Relaxed structures from a DFT study of gaseous Mo(CO)2; name: dicarbonylmolybdenum

They can include metastable forms and fragments. An ion may have rearranged or come apart. Learned potentials proposed many of the starting structures.

The neutral form of Mo(CO)2 (2 C, 1 Mo and 2 O atoms, triplet), relaxed in ωB97X-D3(BJ):
5
pbc="F F F"
Mo 1.223 -0.827 -0.587
C -0.087 -0.856 0.797
O -0.911 -0.798 1.606
C 0.216 0.768 -0.86
O -0.442 1.713 -0.956

The cation of Mo(CO)2 (2 C, 1 Mo and 2 O atoms, charge +1, sextet), relaxed in ωB97X-D3(BJ):
5
pbc="F F F"
Mo -0.001 0 0
C -0.206 -1.595 1.577
O -0.309 -2.386 2.359
C 0.206 1.595 -1.577
O 0.31 2.385 -2.359

The anion of Mo(CO)2 (2 C, 1 Mo and 2 O atoms, charge -1, doublet), relaxed in ωB97X-D3(BJ):
5
pbc="F F F"
Mo 1.175 -0.739 -0.514
C -0.095 -0.908 0.837
O -0.921 -0.979 1.682
C 0.234 0.821 -0.898
O -0.392 1.804 -1.108
